Relaxed point defects in Si2Ti (Cmmm)

Each is one defect in a periodic cell, named by the atoms that it adds and removes. Nearby atoms may have rearranged, and its site needn't be the most stable one. Unless it was free, the lattice is the bulk crystal's, which may come from another functional.

One interstitial H atom (HSi24Ti12), relaxed in r2SCAN with the lattice free:
37
Lattice="-3.5303 -0.0017 -6.9831 -8.8255 7.1368 -17.4563 3.5266 -0.0031 -13.9646" pbc="T T T"
Si -8.861 7.118 -34.931
Si -7.097 7.118 -33.173
Si -8.857 7.114 -31.42
Si -5.351 7.092 -31.422
Ti -5.342 4.952 -29.686
Si -10.618 7.118 -29.672
Si -7.094 7.116 -29.675
Si -3.579 4.363 -27.939
Si -8.855 7.118 -27.934
Ti -5.332 4.982 -26.191
Si -10.619 7.122 -26.175
Si -7.088 7.118 -26.19
Si -1.802 2.79 -24.417
Si -7.086 4.334 -24.447
Si -3.574 4.364 -24.449
Si -8.833 7.095 -24.438
Ti -5.325 4.97 -22.701
Si -10.622 6.961 -22.675
Si -8.853 7.123 -20.957
Si -1.795 2.741 -20.948
Si -3.563 4.336 -20.95
Si -7.073 4.381 -20.948
Ti -3.562 2.119 -19.206
Ti -0.009 2.133 -19.216
Ti -8.856 4.985 -19.213
Ti -5.32 4.986 -19.202
Si -5.327 2.746 -17.465
Si -1.789 2.749 -17.464
Si -7.082 4.351 -17.461
Ti -3.557 2.117 -15.712
Ti -0.033 2.114 -15.712
Ti -5.311 4.972 -15.728
Si -5.32 2.843 -14.023
Si -1.801 2.75 -13.966
Ti -3.581 2.136 -12.233
Ti -3.559 2.111 -8.729
H -1.792 1.535 -5.752
